Relaxed structures from a DFT study of B on N's site in InAl7N8 (Cm)

They can include metastable forms and reference structures, such as a clean host or a free molecule. Learned potentials proposed many of the starting structures, and made any amorphous part.

A periodic cell (Al28BIn4N31, charge +1, atomic moments summing to 1.7 μB), relaxed in r2SCAN:
64
Lattice="-5.0701 6.3149 5.4776 5.0701 6.3149 -5.4776 -5.1002 6.3149 -5.4806" pbc="T T T"
Al 0.038 10.838 -8.318
N -0.744 9.43 -7.439
Al -2.631 9.472 -7.308
Al -2.735 12.632 -7.316
B -0.559 12.631 -7.286
Al -2.631 15.792 -7.308
In -5.086 6.316 -5.465
N -2.982 6.317 -5.471
N -3.166 9.483 -5.458
In -0.005 9.491 -5.489
N 2.1 9.483 -5.473
N -3.007 12.632 -5.465
N -3.166 15.78 -5.458
Al -0.03 6.317 -5.448
N 1.92 6.316 -5.447
Al -2.529 7.898 -4.555
N -0.664 7.791 -4.488
Al 2.523 7.9 -4.533
N -5.767 8.035 -4.512
N -5.741 10.942 -4.461
Al -2.559 11.054 -4.516
Al -2.559 14.209 -4.516
N -5.741 14.321 -4.46
N -5.767 17.227 -4.512
N -0.681 11.142 -4.414
Al -5.033 8.11 -2.841
N -3.161 4.696 -2.735
Al -0.056 4.747 -2.743
N 1.862 4.736 -2.73
N -3.161 7.938 -2.735
Al -0.056 7.886 -2.743
N 1.862 7.897 -2.73
N -3.188 11.04 -2.706
Al -5.096 11.073 -2.72
Al -0.015 11.058 -2.679
Al -5.096 14.19 -2.719
N -3.188 14.223 -2.706
N -0.738 6.317 -1.975
N -5.815 9.518 -1.962
N -0.712 12.632 -1.941
Al -2.492 3.142 -1.816
N -0.584 3.171 -1.813
Al -2.638 6.317 -1.833
Al -2.492 9.491 -1.816
N -0.584 9.463 -1.813
Al -7.593 12.632 -1.825
N -5.674 12.631 -1.813
Al -2.599 12.631 -1.818
Al -0.012 3.186 0.009
In -0.034 6.317 -0.012
Al -0.012 9.447 0.009
In -5.075 9.457 -0.011
N -2.97 9.466 0.005
N -3.123 6.317 0.058
Al -5.019 6.317 0.282
Al -7.599 11.05 0.922
Al -2.547 11.048 0.944
Al -2.515 4.716 0.974
Al -2.515 7.917 0.974
N -5.734 11.157 0.989
N -5.752 7.807 1.064
N -3.176 4.756 2.769
Al -5.085 7.89 2.798
N -3.176 7.878 2.769

A periodic cell (Al28BIn4N31, charge +3, atomic moments summing to 0.5 μB), relaxed in r2SCAN:
64
Lattice="-5.0701 6.3149 5.4776 5.0701 6.3149 -5.4776 -5.1002 6.3149 -5.4806" pbc="T T T"
Al 0.027 10.913 -8.279
N -0.728 9.471 -7.426
Al -2.616 9.45 -7.337
Al -2.582 12.611 -7.339
Al -2.629 15.824 -7.346
In -5.061 6.335 -5.478
Al -0.014 6.327 -5.464
N -3.208 9.401 -5.511
N 2.108 9.502 -5.474
In -0.005 9.563 -5.481
N -3.168 15.829 -5.49
N 1.924 6.325 -5.447
N -2.813 12.597 -5.396
B -1.366 12.518 -4.843
Al -2.495 7.872 -4.591
N -0.621 7.825 -4.497
Al 2.539 7.898 -4.533
N -5.756 8.014 -4.47
N -5.678 10.944 -4.505
N -5.666 14.336 -4.479
Al -2.695 14.347 -4.493
N -5.752 17.271 -4.483
Al -2.768 10.835 -4.443
N -0.885 11.21 -4.394
Al 0.025 4.724 -2.766
N -3.095 7.944 -2.778
Al 0.026 7.902 -2.757
Al -4.995 8.123 -2.801
N -3.157 4.741 -2.745
N 1.937 4.744 -2.715
N 1.945 7.873 -2.696
N -3.227 11.023 -2.659
Al -5.12 11.099 -2.718
Al -0.015 11.096 -2.698
Al -5.091 14.224 -2.703
N -3.18 14.244 -2.703
N -0.597 6.311 -2.007
N -5.837 9.559 -1.994
N -0.576 3.133 -1.888
Al -2.461 6.331 -1.942
Al -7.587 12.636 -1.863
N -0.72 12.634 -1.945
Al -2.489 3.168 -1.827
Al -2.46 9.483 -1.813
N -0.549 9.483 -1.836
Al -2.606 12.634 -1.804
N -5.674 12.66 -1.831
Al -4.748 6.656 -0.601
N -2.996 6.339 -0.073
In -5.064 9.455 -0.074
Al -0.044 3.127 -0.029
In -0.009 6.328 -0.03
N -2.951 9.467 0.011
Al -0.012 9.506 0.001
N -8.023 12.627 -0.033
Al -2.487 4.747 0.922
N -5.835 7.534 0.931
Al -2.46 7.917 0.937
Al -7.587 11.073 0.904
Al -2.528 11.067 0.936
N -5.709 11.124 0.981
N -3.184 4.776 2.698
Al -5.065 7.825 2.747
N -3.167 7.872 2.701

A periodic cell (Al28BIn4N31, charge -2), relaxed in r2SCAN:
64
Lattice="-5.0701 6.3149 5.4776 5.0701 6.3149 -5.4776 -5.1002 6.3149 -5.4806" pbc="T T T"
Al -0.036 11.06 -8.219
N -0.725 9.47 -7.478
Al -2.602 9.494 -7.329
Al -2.496 12.657 -7.317
Al -2.617 15.768 -7.311
N -0.582 12.599 -7.212
Al -0.111 6.32 -5.457
Al -5.082 9.502 -5.475
N -3.1 9.548 -5.5
In -0.069 9.451 -5.496
N 2.028 9.494 -5.493
In -5.062 12.645 -5.503
N -2.96 12.648 -5.468
Al -0.023 12.616 -5.404
Al -5.113 15.775 -5.445
N -3.164 15.773 -5.445
N -0.76 7.784 -4.467
Al -2.718 7.892 -4.525
Al 2.538 7.883 -4.54
B -5.672 7.964 -4.481
N -5.754 10.996 -4.49
Al -2.524 11.068 -4.527
N -0.656 11.148 -4.453
Al -2.528 14.211 -4.518
N -5.75 14.308 -4.479
N -5.755 17.197 -4.478
N -3.191 4.729 -2.719
Al -0.006 4.775 -2.742
N 1.912 4.779 -2.728
Al -5.062 7.898 -2.668
Al -0.069 7.878 -2.738
N 1.827 7.879 -2.688
Al -5.11 11.007 -2.744
N -3.192 11.024 -2.724
Al -0.009 11.052 -2.725
Al -5.096 14.223 -2.742
N -3.181 14.229 -2.717
N -3.124 7.918 -2.621
N -0.719 6.308 -1.956
N -0.736 12.589 -2.014
N -0.583 3.206 -1.875
N -5.801 9.489 -1.893
N -5.668 12.633 -1.858
Al -2.501 3.167 -1.815
Al -2.598 6.311 -1.807
Al -2.49 9.483 -1.804
N -0.58 9.477 -1.807
Al -7.579 12.617 -1.846
Al -2.614 12.623 -1.817
N -3.147 6.313 0.046
In -5.057 9.483 0.032
N -2.956 9.478 0.027
In -10.146 12.613 -0.025
N -7.981 12.575 -0.038
N -3.248 12.606 -0.001
Al -2.528 4.713 0.942
Al -7.615 11.045 0.949
Al -2.52 11.084 0.938
N -5.724 7.784 1.031
Al -2.527 7.893 0.958
N -5.747 11.165 1.021
N -3.163 4.738 2.753
Al -5.1 7.874 2.793
N -3.172 7.881 2.767

A periodic cell (Al28BIn4N31, atomic moments summing to 1.3 μB), relaxed in r2SCAN:
64
Lattice="-5.0701 6.3149 5.4776 5.0701 6.3149 -5.4776 -5.1002 6.3149 -5.4806" pbc="T T T"
Al -0.017 11.037 -8.211
N -0.704 9.465 -7.472
Al -2.577 9.478 -7.345
Al -2.515 12.625 -7.285
Al -2.625 15.774 -7.292
N -0.59 12.587 -7.233
Al -4.98 9.559 -5.584
Al -0.072 6.309 -5.464
N 2.088 9.447 -5.466
N -3.068 9.515 -5.493
In -0.031 9.477 -5.504
In -5.074 12.649 -5.491
N -2.968 12.632 -5.455
Al -0.009 12.613 -5.407
Al -5.109 15.795 -5.443
N -3.162 15.787 -5.441
N -0.666 7.786 -4.464
Al 2.365 7.84 -4.46
Al -2.561 7.9 -4.532
B -5.774 8.055 -4.491
N -5.72 10.93 -4.499
Al -2.512 11.068 -4.515
Al -2.532 14.21 -4.52
N -5.743 14.325 -4.472
N -5.733 17.278 -4.483
N -0.643 11.154 -4.449
Al -0.004 4.78 -2.755
N -3.181 4.714 -2.711
N 1.916 4.764 -2.725
N -3.174 7.903 -2.693
Al -0.063 7.88 -2.699
Al -5.089 11.01 -2.741
N -3.178 11.022 -2.717
Al 0.001 11.055 -2.718
Al -5.078 14.216 -2.737
N -3.167 14.221 -2.712
Al -5.088 7.868 -2.581
N 1.825 7.863 -2.641
N -0.725 6.306 -1.954
N -0.715 12.618 -1.984
N -0.562 3.191 -1.887
N -5.801 9.47 -1.929
Al -2.485 3.149 -1.82
Al -2.598 6.295 -1.815
Al -2.497 9.477 -1.815
N -0.587 9.481 -1.805
Al -7.568 12.621 -1.845
N -5.656 12.621 -1.847
Al -2.605 12.623 -1.822
N -3.133 6.298 0.039
In -5.056 9.484 0.022
N -2.949 9.468 0.016
N -7.998 12.619 -0.01
N -3.202 12.599 0.015
In -10.11 12.652 -0.05
Al -2.515 11.06 0.944
Al -2.507 4.701 0.952
N -5.723 7.78 1.007
Al -2.519 7.885 0.954
Al -7.612 11.046 0.957
N -5.743 11.169 1.002
Al -5.079 7.876 2.748
N -3.152 4.738 2.763
N -3.16 7.873 2.762

A periodic cell (Al28BIn4N31, charge +2), relaxed in r2SCAN:
64
Lattice="-5.0701 6.3149 5.4776 5.0701 6.3149 -5.4776 -5.1002 6.3149 -5.4806" pbc="T T T"
Al -0.019 10.995 -8.239
N -0.723 9.446 -7.486
Al -2.587 9.442 -7.37
Al -2.554 12.567 -7.294
N -0.614 12.575 -7.295
Al -2.754 15.731 -7.31
N 2.031 9.477 -5.557
In -0.073 9.446 -5.515
N -3.093 9.453 -5.479
N -3.01 12.567 -5.453
Al -5.106 15.789 -5.453
N -3.148 15.755 -5.463
Al 0 6.319 -5.435
N 1.969 6.371 -5.414
In -5.112 6.508 -5.383
Al -0.022 12.593 -5.442
Al -2.523 7.841 -4.544
N -0.658 7.756 -4.452
Al -2.503 11.032 -4.513
Al -2.555 14.171 -4.539
N -5.744 14.278 -4.487
N -5.728 17.294 -4.508
Al 2.419 8.02 -4.423
N -5.753 10.67 -4.379
N -0.638 11.144 -4.449
B -6.225 9.421 -3.61
N -3.184 4.698 -2.753
Al -0.003 4.72 -2.77
N 1.902 4.716 -2.737
Al -4.989 7.733 -2.689
Al -0.065 7.825 -2.694
N -3.139 7.878 -2.71
N -3.122 11.031 -2.692
Al -4.964 11.118 -2.655
Al -0.025 11.059 -2.685
Al -5.077 14.21 -2.742
N -3.171 14.196 -2.738
N 1.814 7.793 -2.632
N -5.787 9.429 -2.145
Al -2.521 3.136 -1.873
N -0.583 3.125 -1.871
N -0.723 6.232 -1.94
N -0.679 12.634 -1.915
Al -2.589 6.245 -1.832
N -0.563 9.443 -1.81
Al -2.461 9.455 -1.816
Al -7.598 12.607 -1.833
N -5.649 12.621 -1.819
Al -2.55 12.658 -1.795
Al 0.139 3.087 -0.153
N -3.135 6.287 0.016
In -0.007 6.258 0.001
In -5.065 9.447 -0.021
N -2.964 9.467 -0.007
N -8.04 12.604 -0.016
Al -2.669 4.689 0.931
Al -2.527 7.877 0.941
Al -7.623 11.037 0.918
Al -2.509 11.066 0.94
N -5.739 7.759 0.961
N -5.725 11.138 0.958
Al -5.071 7.835 2.717
N -3.162 7.846 2.738
N -3.179 4.726 2.763

A periodic cell (Al28BIn4N31, charge +4), relaxed in r2SCAN:
64
Lattice="-5.0701 6.3149 5.4776 5.0701 6.3149 -5.4776 -5.1002 6.3149 -5.4806" pbc="T T T"
Al -0.106 11.023 -8.204
N -0.819 9.471 -7.445
Al -2.697 9.443 -7.332
Al 2.492 9.435 -7.301
Al -2.53 12.608 -7.3
N -0.593 12.628 -7.285
Al -2.601 15.813 -7.312
In -0.138 9.539 -5.503
N 2.053 9.454 -5.452
N -3.062 12.58 -5.5
N -3.236 15.773 -5.496
N -3.28 9.337 -5.39
Al -0.116 12.646 -5.396
N -2.991 6.66 -5.291
In 4.711 6.66 -5.297
B -3.243 8.031 -4.661
Al 1.87 7.844 -4.526
N -5.821 10.924 -4.51
Al -2.62 11.036 -4.5
Al -2.629 14.187 -4.542
N -5.816 14.348 -4.504
N -5.735 17.342 -4.497
N -0.184 7.716 -4.445
N -0.743 11.178 -4.413
Al -1.628 6.741 -3.873
N -3.147 7.916 -3.055
Al -5.14 11.046 -2.776
Al -5.161 14.234 -2.754
N -3.258 4.706 -2.71
Al -0.063 4.747 -2.748
N 1.839 4.751 -2.737
Al -5.143 7.874 -2.72
N 1.958 7.88 -2.651
N -3.241 11.048 -2.733
Al -0.038 11.123 -2.661
N -3.249 14.218 -2.73
Al 0.1 7.996 -2.57
N -0.885 6.39 -2.091
N -5.786 9.457 -2.025
N -0.656 3.189 -1.863
Al -2.533 9.514 -1.892
N -5.732 12.629 -1.861
Al -2.598 12.63 -1.888
N -0.712 12.683 -1.879
N -0.63 9.512 -1.816
Al -7.653 12.71 -1.805
Al -2.793 6.216 -1.704
Al -4.984 12.553 -0.168
Al -0.132 3.224 -0.066
N -3.039 9.455 -0.051
In -0.078 6.334 -0.032
In -5.161 9.498 -0.009
Al -0.085 9.515 0.014
N -3.11 12.551 -0.034
N -3.239 6.313 0.073
Al -7.874 10.966 0.935
Al -2.532 11.002 0.926
Al -2.606 4.721 1
N -5.821 7.82 1.007
Al -2.597 7.905 0.952
N -5.937 11.319 0.982
Al -5.137 7.889 2.74
N -3.238 7.894 2.748
N -3.195 4.785 2.83

A periodic cell (Al28BIn4N31, charge -1, atomic moments summing to 0.7 μB), relaxed in r2SCAN:
64
Lattice="-5.0701 6.3149 5.4776 5.0701 6.3149 -5.4776 -5.1002 6.3149 -5.4806" pbc="T T T"
Al -0.028 11.061 -8.214
N -0.721 9.475 -7.486
Al -2.594 9.488 -7.343
Al -2.506 12.651 -7.305
Al -2.623 15.769 -7.302
N -0.583 12.603 -7.225
Al -0.101 6.313 -5.461
Al -5.02 9.484 -5.536
N -3.086 9.524 -5.499
In -0.062 9.46 -5.508
N 2.042 9.47 -5.485
In -5.075 12.628 -5.481
N -2.971 12.64 -5.464
Al -0.019 12.614 -5.411
Al -5.114 15.798 -5.446
N -3.171 15.785 -5.442
N -0.718 7.784 -4.465
Al 2.441 7.848 -4.523
Al -2.635 7.898 -4.514
N -5.742 10.918 -4.497
Al -2.524 11.067 -4.525
N -0.656 11.15 -4.46
Al -2.537 14.213 -4.524
N -5.748 14.32 -4.481
N -5.74 17.279 -4.49
B -5.742 7.984 -4.428
N -3.188 4.727 -2.712
Al -0.009 4.778 -2.742
N 1.911 4.775 -2.728
Al -0.069 7.879 -2.715
N 1.82 7.874 -2.673
Al -5.107 11.002 -2.738
N -3.193 11.018 -2.726
Al -0.008 11.05 -2.732
Al -5.093 14.224 -2.743
N -3.182 14.228 -2.719
Al -5.046 7.909 -2.608
N -3.12 7.912 -2.634
N -0.742 12.601 -2.03
N -0.575 3.191 -1.876
N -0.717 6.304 -1.944
N -5.803 9.492 -1.887
N -5.674 12.63 -1.858
Al -2.501 3.16 -1.817
Al -2.59 6.303 -1.8
Al -2.489 9.483 -1.802
N -0.583 9.486 -1.804
Al -7.583 12.622 -1.845
Al -2.625 12.621 -1.832
In -5.056 9.495 0.04
N -2.951 9.477 0.029
N -8.017 12.609 -0.02
N -3.245 12.59 -0.007
N -3.139 6.303 0.051
Al -2.527 4.696 0.946
Al -2.523 11.078 0.941
N -5.73 7.785 1.008
Al -2.525 7.89 0.957
Al -7.628 11.053 0.954
N -5.76 11.174 1.02
N -3.163 4.739 2.758
Al -5.099 7.876 2.754
N -3.176 7.878 2.763
In -5.055 6.355 5.396

A periodic cell (Al28BIn4N31, charge +1, atomic moments summing to 0.5 μB), relaxed in r2SCAN:
64
Lattice="-5.0701 6.3149 5.4776 5.0701 6.3149 -5.4776 -5.1002 6.3149 -5.4806" pbc="T T T"
Al -0.02 11.015 -8.25
N -0.727 9.462 -7.488
Al -2.599 9.446 -7.356
Al -2.544 12.585 -7.302
N -0.606 12.615 -7.326
Al -2.711 15.749 -7.319
Al -4.99 9.319 -5.549
N -3.1 9.448 -5.473
In -0.055 9.432 -5.518
N 2.047 9.465 -5.543
In -5.101 12.55 -5.477
N -2.998 12.571 -5.46
Al -0.025 12.597 -5.455
Al -5.109 15.784 -5.463
N -3.16 15.75 -5.464
Al -0.012 6.311 -5.429
N 1.947 6.351 -5.424
In -5.132 6.505 -5.415
Al -2.535 7.831 -4.549
N -0.666 7.753 -4.454
Al -2.511 11.024 -4.52
N -0.643 11.134 -4.473
Al -2.554 14.175 -4.541
N -5.741 14.27 -4.492
N -5.729 17.282 -4.519
Al 2.475 8.002 -4.43
N -5.78 10.73 -4.381
B -6.105 9.379 -3.606
Al -0.005 4.715 -2.751
N -3.183 4.696 -2.747
N 1.905 4.723 -2.734
Al -4.996 7.808 -2.739
Al -0.059 7.827 -2.7
N -3.134 7.878 -2.71
N -3.145 11.027 -2.7
Al -0.025 11.052 -2.706
Al -5.083 14.221 -2.745
N -3.175 14.201 -2.737
N 1.821 7.806 -2.643
Al -4.997 11.128 -2.648
N -5.82 9.492 -2.053
N -0.697 12.607 -1.956
Al -2.51 3.136 -1.861
N -0.723 6.238 -1.937
N -0.576 3.123 -1.844
Al -2.594 6.252 -1.829
N -0.573 9.441 -1.821
Al -2.47 9.454 -1.821
Al -7.606 12.605 -1.833
N -5.657 12.643 -1.815
Al -2.56 12.648 -1.802
N -3.143 6.283 0.017
In -5.06 9.447 -0.013
N -2.956 9.459 -0.005
N -8.035 12.585 -0.02
Al -2.628 4.68 0.947
Al -2.525 7.868 0.94
Al -7.626 11.027 0.919
Al -2.507 11.061 0.936
N -5.739 7.759 0.968
N -5.727 11.132 0.978
Al -5.08 7.83 2.729
N -3.166 7.85 2.739
N -3.189 4.734 2.762

A periodic cell (Al28BIn4N31, charge +3, atomic moments summing to 0.6 μB), relaxed in r2SCAN:
64
Lattice="-5.0701 6.3149 5.4776 5.0701 6.3149 -5.4776 -5.1002 6.3149 -5.4806" pbc="T T T"
Al -0.015 10.989 -8.224
N -0.715 9.445 -7.467
Al -2.58 9.442 -7.372
Al -2.542 12.566 -7.298
N -0.609 12.566 -7.283
Al -2.77 15.746 -7.293
N -3.1 9.452 -5.479
In -0.058 9.455 -5.507
N 2.076 9.455 -5.51
N -3.008 12.572 -5.46
N -3.154 15.757 -5.457
Al -0.026 6.307 -5.446
N 1.943 6.324 -5.444
In -5.13 6.467 -5.393
Al -0.023 12.591 -5.433
Al -5.11 15.79 -5.446
N -0.641 7.757 -4.457
Al -2.51 7.852 -4.539
Al 2.332 7.918 -4.489
Al -2.501 11.036 -4.516
Al -2.557 14.173 -4.532
N -5.75 14.288 -4.477
N -5.738 17.291 -4.492
N -5.758 10.681 -4.385
N -0.635 11.143 -4.439
B -6.118 9.427 -3.641
Al -0.004 4.727 -2.78
N -3.181 4.694 -2.735
N 1.9 4.718 -2.739
Al -0.05 7.834 -2.7
N 1.863 7.816 -2.673
N -3.135 7.874 -2.715
N -3.128 11.023 -2.701
Al -4.966 11.137 -2.651
Al -0.022 11.061 -2.679
Al -5.081 14.213 -2.735
N -3.175 14.196 -2.728
Al -4.968 7.726 -2.627
N -5.808 9.417 -2.176
Al -2.514 3.131 -1.865
N -0.583 3.13 -1.876
N -0.708 6.244 -1.946
N -0.684 12.643 -1.912
Al -2.576 6.245 -1.83
N -0.553 9.443 -1.808
Al -2.457 9.453 -1.817
Al -7.611 12.617 -1.832
N -5.667 12.621 -1.816
Al -2.558 12.645 -1.814
Al 0.153 3.155 -0.186
N -3.133 6.287 0.015
In -0.001 6.295 -0.006
In -5.073 9.449 -0.007
N -2.974 9.456 -0.015
N -8.069 12.624 0
Al -2.678 4.711 0.939
Al -2.531 7.875 0.944
Al -7.639 11.038 0.931
Al -2.52 11.042 0.94
N -5.743 7.758 0.961
N -5.746 11.139 0.954
Al -5.071 7.842 2.712
N -3.167 7.851 2.74
N -3.172 4.725 2.765

A periodic cell (Al28BIn4N31, charge +6), relaxed in r2SCAN:
64
Lattice="-5.0701 6.3149 5.4776 5.0701 6.3149 -5.4776 -5.1002 6.3149 -5.4806" pbc="T T T"
Al 0.009 11.049 -8.214
Al -2.419 9.379 -7.48
N -0.578 9.421 -7.548
Al 2.37 9.408 -7.409
Al -2.532 12.585 -7.266
N -0.609 12.588 -7.263
Al -2.624 15.734 -7.27
Al -4.344 9.953 -5.869
In -0.285 9.478 -5.554
N -2.693 9.447 -5.461
N -2.949 6.336 -5.432
N 2.271 9.464 -5.412
N -2.978 12.534 -5.427
In -5.122 12.63 -5.429
Al -5.135 15.758 -5.39
N -3.194 15.752 -5.425
N -5.612 10.571 -4.67
Al -2.397 7.818 -4.459
Al 1.797 7.791 -4.472
Al -2.579 14.178 -4.516
N -0.38 7.73 -4.446
Al -2.348 11.111 -4.398
N -0.391 11.174 -4.389
N -5.795 14.275 -4.444
N -5.794 17.292 -4.432
Al -0.062 4.825 -2.761
Al -5.088 10.907 -2.784
Al -5.071 14.105 -2.755
N -3.179 4.702 -2.708
N -3.143 7.871 -2.721
N -3.163 10.989 -2.721
N -3.19 14.14 -2.71
N 1.836 4.66 -2.606
N 1.872 7.822 -2.636
Al -0.038 7.87 -2.569
Al -0.024 11.024 -2.547
Al -4.961 7.846 -2.417
N -5.807 9.383 -2.005
N -0.734 6.29 -1.9
N -5.676 12.519 -1.887
N -0.744 12.625 -1.865
Al -2.596 6.26 -1.795
Al -2.504 9.463 -1.778
Al -7.578 12.601 -1.824
Al -2.636 12.581 -1.788
N -0.61 9.448 -1.745
N -0.702 3.179 -1.495
B -1.367 3.501 -0.106
Al -5.142 12.488 -0.05
N -3.198 6.333 0.019
N -2.993 9.449 0.033
In -5.095 9.454 0.018
N -3.206 12.55 0.031
In -10.104 12.571 0.01
Al -5.129 6.39 0.059
Al -3.187 4.802 1.048
Al -2.567 7.874 0.955
Al -7.643 11.001 0.96
Al -2.576 11.017 0.97
N -5.785 11.119 1.02
N -5.779 7.795 1.08
Al -5.105 7.81 2.801
N -3.202 7.849 2.789
N -3.196 4.719 2.875

A periodic cell (Al28BIn4N31, charge +5, atomic moments summing to 0.5 μB), relaxed in r2SCAN:
64
Lattice="-5.0701 6.3149 5.4776 5.0701 6.3149 -5.4776 -5.1002 6.3149 -5.4806" pbc="T T T"
Al -0.101 11.016 -8.201
N -0.817 9.466 -7.452
Al -2.689 9.438 -7.354
Al 2.488 9.42 -7.303
Al -2.53 12.602 -7.309
N -0.59 12.622 -7.29
Al -2.602 15.807 -7.322
In -0.139 9.535 -5.51
N -3.06 12.579 -5.51
N -3.235 15.763 -5.505
In 4.815 6.512 -5.387
N -3.302 9.339 -5.398
N 2.067 9.431 -5.45
Al -0.109 12.642 -5.391
N -3.011 6.668 -5.296
B -3.241 8.045 -4.666
N -0.185 7.709 -4.452
Al 1.864 7.827 -4.524
N -5.822 10.933 -4.52
Al -2.616 11.049 -4.501
Al -2.624 14.179 -4.549
N -5.825 14.347 -4.506
N -5.749 17.316 -4.486
N -0.744 11.175 -4.423
Al -1.628 6.728 -3.875
N -3.159 7.916 -3.066
Al -0.059 4.757 -2.77
Al -5.134 11.044 -2.786
Al -5.158 14.231 -2.763
N -3.256 4.694 -2.713
N 1.834 4.748 -2.74
N 1.954 7.873 -2.655
N -3.238 11.048 -2.739
Al -0.027 11.107 -2.684
N -3.25 14.216 -2.741
Al -5.074 7.874 -2.602
Al 0.097 7.994 -2.572
N -0.886 6.388 -2.095
N -5.784 9.453 -2.035
N -0.659 3.197 -1.885
Al -2.524 9.53 -1.889
N -5.728 12.625 -1.874
Al -2.612 12.636 -1.899
N -0.72 12.687 -1.922
N -0.626 9.515 -1.818
Al -7.638 12.707 -1.825
Al -2.767 6.18 -1.691
Al -4.988 12.547 -0.179
Al -0.1 3.316 -0.131
N -3.042 9.455 -0.061
In -0.069 6.354 -0.033
In -5.157 9.512 -0.008
Al -0.08 9.497 0.012
N -3.105 12.546 -0.042
N -3.237 6.303 0.072
Al -2.601 7.905 0.942
Al -7.846 10.927 0.946
Al -2.547 10.997 0.928
Al -2.607 4.708 0.997
N -5.817 7.824 0.991
N -5.941 11.315 0.969
Al -5.131 7.901 2.719
N -3.237 7.888 2.739
N -3.19 4.783 2.825

A periodic cell (Al28BIn4N31, charge +4), relaxed in r2SCAN:
64
Lattice="-5.0701 6.3149 5.4776 5.0701 6.3149 -5.4776 -5.1002 6.3149 -5.4806" pbc="T T T"
Al -0.009 11.005 -8.199
N -0.746 9.437 -7.502
Al -2.626 9.479 -7.395
Al -2.487 12.639 -7.328
N -0.576 12.582 -7.303
Al -2.695 15.849 -7.172
N -2.825 6.375 -5.473
In -0.223 9.505 -5.523
N -3.111 9.552 -5.533
N -3.021 12.626 -5.512
Al -0.047 12.634 -5.47
N 2.123 9.061 -5.45
N -3.227 15.799 -5.408
B 1.491 7.677 -5.305
N 0.159 7.598 -4.716
Al -2.578 14.192 -4.567
N -5.247 8.036 -4.467
Al -3.209 7.977 -4.532
N -5.902 10.801 -4.536
Al -2.559 11.11 -4.54
N -0.673 11.179 -4.478
N -5.79 14.275 -4.526
N -5.723 17.232 -4.488
Al -0.012 4.759 -2.818
N 1.899 4.784 -2.778
Al 0.164 7.852 -2.789
Al -5.136 11.017 -2.79
Al -5.129 14.191 -2.79
N -3.22 14.214 -2.771
N -3.181 4.682 -2.653
N -3.1 7.906 -2.68
N 2.059 7.949 -2.663
N -3.222 11.033 -2.744
Al -0.048 11.049 -2.747
Al -4.953 7.823 -2.565
N -0.659 6.332 -2.064
N -5.875 9.416 -2.105
N -0.746 12.634 -2.015
Al -7.675 12.664 -1.955
Al -2.483 3.079 -1.865
N -0.58 3.162 -1.892
Al -2.529 6.295 -1.862
N -0.537 9.431 -1.894
Al -2.447 9.486 -1.871
N -5.77 12.588 -1.937
Al -2.643 12.657 -1.895
Al 0.073 3.244 -0.151
In -0.028 6.275 -0.063
In -5.091 9.469 -0.083
N -2.978 9.5 -0.058
Al -5.85 12.573 -0.068
In -0.082 12.566 -0.086
N -3.17 6.317 -0.031
Al -0.043 9.418 -0.007
Al -2.642 4.843 0.949
N -5.768 7.788 0.938
Al -2.555 7.899 0.897
Al -2.472 10.932 0.997
Al -7.691 10.985 1.023
N -5.825 11.083 0.963
Al -1.816 2.367 1.54
N -3.215 4.743 2.742
Al -5.116 7.887 2.673
N -3.216 7.901 2.693

A periodic cell (Al28BIn4N31, charge +4), relaxed in r2SCAN:
64
Lattice="-5.0701 6.3149 5.4776 5.0701 6.3149 -5.4776 -5.1002 6.3149 -5.4806" pbc="T T T"
Al 0.002 11.033 -8.188
N -0.766 9.493 -7.463
Al -2.604 9.386 -7.269
N -0.536 12.629 -7.268
Al -2.359 12.629 -7.068
Al -5.099 9.51 -5.471
N -3.179 9.499 -5.488
In -0.002 9.466 -5.507
N 2.108 9.457 -5.491
Al -5.099 15.748 -5.472
N -3.179 15.759 -5.489
N -2.996 12.629 -5.388
N -0.735 7.825 -4.473
N -5.652 8.005 -4.489
Al -2.618 7.961 -4.502
Al 2.704 8.035 -4.54
N -5.757 10.934 -4.483
Al -2.537 11.021 -4.541
N -0.67 11.15 -4.48
Al -2.537 14.236 -4.541
N -5.757 14.324 -4.484
N -5.652 17.253 -4.488
B 1.811 6.317 -3.566
N 1.866 5.021 -2.827
N 1.866 7.61 -2.824
Al -0.013 11.034 -2.755
N -3.182 4.705 -2.704
Al -0.167 4.762 -2.733
Al -5.069 7.91 -2.71
N -3.182 7.924 -2.704
Al -0.168 7.867 -2.732
Al -5.122 11.026 -2.747
N -3.195 11.01 -2.725
Al -5.122 14.231 -2.747
N -3.195 14.249 -2.725
Al -2.502 12.629 -2.203
N -0.757 6.314 -1.955
N -5.836 9.45 -1.985
N -0.688 12.63 -1.977
Al -7.637 12.628 -1.944
N -5.709 12.629 -1.87
Al -2.49 3.159 -1.833
N -0.562 3.168 -1.829
Al -2.637 6.315 -1.816
Al -2.49 9.47 -1.833
N -0.562 9.461 -1.83
Al -7.675 9.554 -1.794
N -3.141 6.315 0.034
In -0.01 6.314 -0.008
In -5.072 9.477 -0.029
N -2.962 9.488 -0.013
In -10.095 12.63 -0.043
N -7.931 12.629 -0.03
Al -5.831 12.629 -0.01
Al -5.055 6.314 0.075
Al -2.52 4.745 0.925
Al -2.52 7.885 0.925
Al -2.366 10.907 0.941
N -5.74 7.793 0.998
Al -7.688 10.983 0.975
N -5.805 11.118 1.005
N -3.186 4.724 2.726
Al -5.083 7.91 2.722
N -3.186 7.904 2.726
